Relaxed structures: SrHfO3/YScO3 on KTaO3(001)

Each layer is strained to the substrate's lattice, and an alloy is one ordered cell. In a superlattice, the layers' middles were held while the interfaces relaxed.

A superlattice of the two layers (Hf11O72Sc13Sr11Y13), relaxed in r2SCAN:
120
Lattice="5.643 0 0 0 5.643 0 0 -0.0097 48.4192" pbc="T T T"
Hf 5.559 0.01 0.021
Sc 2.897 2.845 0.021
O 3.809 0.976 0.237
O 4.672 3.81 0.236
O 0.228 0.039 2.087
O 2.591 2.869 2.105
Sr 0.049 2.778 2.15
Sr 2.774 5.586 2.151
O 4.544 1.708 4.111
O 3.926 4.532 4.114
Hf 2.808 2.803 4.171
Hf 0.011 5.627 4.199
O 1.752 1.057 4.284
O 1.068 3.885 4.292
O 5.565 0.015 6.282
O 2.898 2.833 6.282
Sr 5.613 2.793 6.286
Sr 2.848 5.613 6.285
O 3.892 1.067 8.389
O 1.071 1.747 8.353
Hf 2.821 2.818 8.371
O 4.572 3.889 8.389
O 1.751 4.569 8.353
Hf 0 5.639 8.371
Sr 0.008 2.817 10.464
O 2.793 2.817 10.464
O 0.029 5.639 10.464
Sr 2.814 5.639 10.464
O 4.572 1.746 12.539
O 3.892 4.567 12.539
O 1.751 1.065 12.575
Hf 2.821 2.816 12.557
O 1.071 3.887 12.575
Hf 0 5.638 12.557
O 2.85 2.815 14.65
Sr 5.635 2.815 14.65
Sr 2.829 5.637 14.65
O 5.614 5.637 14.65
Hf 0.006 0.001 16.743
O 1.06 1.75 16.674
Hf 2.807 2.819 16.742
O 1.752 4.572 16.699
O 3.903 1.082 16.796
O 4.547 3.908 16.792
Sr 2.793 0.036 18.841
Sr 0.023 2.848 18.793
O 2.64 2.754 18.835
O 0.146 5.614 18.837
O 4.534 1.717 20.67
Hf 5.608 0.002 20.934
Hf 2.816 2.836 20.928
O 3.826 4.583 20.851
O 1.051 3.884 20.988
O 1.724 1.038 21.24
O 3.173 2.579 22.944
Sr 5.616 2.898 22.999
O 5.152 5.614 22.958
Y 2.944 0.299 23.104
O 1.875 4.638 24.492
O 1.121 1.72 24.686
Sc 2.784 2.825 25.005
Sc 0.116 5.599 24.991
O 3.938 1.065 25.321
O 4.571 3.907 25.444
O 0.755 0.28 26.948
Y 5.607 2.485 26.887
O 2.114 3.175 26.94
Y 2.952 5.337 26.864
O 3.965 1.11 28.28
O 4.572 3.909 28.34
Sc 2.853 2.828 28.878
Sc 0.022 5.632 28.877
O 1.131 1.716 29.399
O 1.732 4.532 29.431
Y 2.745 0.306 30.846
O 3.568 2.481 30.83
Y 0.095 3.129 30.822
O 4.914 5.312 30.83
O 1.086 1.733 32.281
O 1.735 4.554 32.281
Sc 2.821 2.812 32.789
Sc 0 5.633 32.789
O 3.908 1.07 33.298
O 4.557 3.891 33.298
O 0.725 0.315 34.743
Y 5.574 2.499 34.743
O 2.097 3.136 34.743
Y 2.891 5.32 34.743
O 3.908 1.07 36.188
O 4.557 3.891 36.188
Sc 2.821 2.812 36.697
Sc 0 5.633 36.697
O 1.086 1.733 37.206
O 1.735 4.554 37.206
Y 2.752 0.303 38.651
O 3.546 2.487 38.651
Y 0.069 3.125 38.651
O 4.918 5.309 38.651
O 1.087 1.734 40.093
O 1.731 4.553 40.089
Sc 0.008 -0.006 40.604
Sc 2.812 2.815 40.607
O 3.919 1.083 41.114
O 4.543 3.907 41.122
O 0.748 0.324 42.558
Y 5.55 2.501 42.555
O 2.08 3.145 42.562
Y 2.919 5.323 42.559
O 3.94 1.093 43.981
O 4.547 3.91 43.996
Sc 2.811 2.815 44.516
Sc 0.025 5.631 44.497
O 1.111 1.704 45.077
O 1.724 4.537 45.068
O 3.525 2.509 46.444
Y 2.736 0.328 46.516
Y 0.06 3.116 46.504
O 4.949 5.343 46.453
O 1.112 1.646 47.977
O 1.67 4.502 47.98
